Relaxed surfaces of NbMoNi6 (Pmm2)

Miller indices refer to the conventional cell with roughly a = 4.2 Å, b = 5.0 Å, c = 4.5 Å. A slab's termination, or an adsorbate's site, needn't be the most stable one. Unless it was free, the lattice is the bulk crystal's, which may come from another functional.

A (001) slab (2 Mo, 2 Nb and 12 Ni atoms), relaxed in RPBE with the first 8 atoms held:
16
Lattice="4.2799 0 0 0 5.1128 0 0 0 22.4064" pbc="T T F"
Ni 0 1.286 6.238
Ni 0 3.827 6.238
Ni 2.14 0 6.819
Mo 2.14 2.556 7.001
Nb 0 0 8.374
Ni 0 2.556 8.427
Ni 2.14 1.3 9.228
Ni 2.14 3.812 9.228
Ni 0 1.297 10.702
Ni 0 3.816 10.702
Ni 2.14 0 11.365
Mo 2.14 2.556 11.565
Nb 0 0 12.92
Ni 0 2.556 13.026
Ni 2.14 1.302 13.679
Ni 2.14 3.811 13.679

A (001) slab with CO added as an adsorbate (1 C, 4 Mo, 4 Nb, 24 Ni and 1 O atoms), relaxed in RPBE with the first 16 atoms held:
34
Lattice="4.2799 5.1128 0 -4.2799 5.1128 0 0 0 22.4064" pbc="T T F"
Ni -2.14 3.804 6.245
Ni 2.14 3.804 6.245
Ni -2.14 6.422 6.245
Ni 2.14 6.422 6.245
Ni 0 2.556 6.905
Ni 0 7.669 6.905
Nb 0 0 6.994
Nb 0 5.113 6.994
Mo -2.14 2.556 8.379
Mo 2.14 2.556 8.379
Ni -2.14 5.113 8.498
Ni 2.14 5.113 8.498
Ni 0 1.306 9.228
Ni 0 3.807 9.228
Ni 0 6.419 9.228
Ni 0 8.919 9.228
Ni -2.138 3.809 10.7
Ni 2.137 3.814 10.68
Ni -2.143 6.411 10.68
Ni 2.142 6.416 10.7
Ni 0.004 2.556 11.45
Ni -0.01 7.669 11.43
Nb 0 5.117 11.562
Nb 0 10.221 11.562
Mo 2.117 7.669 12.91
Mo -2.134 7.669 12.992
Ni -2.119 5.088 13.079
Ni 2.161 5.137 13.079
Ni -0.019 1.292 13.718
Ni -0.019 3.821 13.718
Ni 0.004 6.403 13.695
Ni 0.004 8.936 13.694
C 1.384 2.555 14.898
O 1.154 2.555 16.062

A (001) slab with CO added as an adsorbate (1 C, 4 Mo, 4 Nb, 24 Ni and 1 O atoms), relaxed in RPBE with the first 16 atoms held:
34
Lattice="4.2799 5.1128 0 -4.2799 5.1128 0 0 0 22.4064" pbc="T T F"
Ni -2.14 3.804 6.245
Ni 2.14 3.804 6.245
Ni -2.14 6.422 6.245
Ni 2.14 6.422 6.245
Ni 0 2.556 6.905
Ni 0 7.669 6.905
Nb 0 0 6.994
Nb 0 5.113 6.994
Mo -2.14 2.556 8.379
Mo 2.14 2.556 8.379
Ni -2.14 5.113 8.498
Ni 2.14 5.113 8.498
Ni 0 1.306 9.228
Ni 0 3.807 9.228
Ni 0 6.419 9.228
Ni 0 8.919 9.228
Ni -2.14 3.807 10.702
Ni 2.14 3.814 10.684
Ni -2.14 6.412 10.684
Ni 2.14 6.418 10.702
Ni 0.009 2.556 11.435
Ni -0.009 7.669 11.435
Nb 0 0 11.56
Nb 0 5.113 11.56
Mo -2.14 2.556 12.918
Mo 2.14 2.556 13.025
Ni -2.14 5.089 13.093
Ni 2.14 5.137 13.093
Ni -0.009 1.285 13.691
Ni -0.009 3.828 13.691
Ni 0.009 6.398 13.691
Ni 0.009 8.94 13.691
C 2.14 2.556 15.061
O 2.14 2.556 16.23
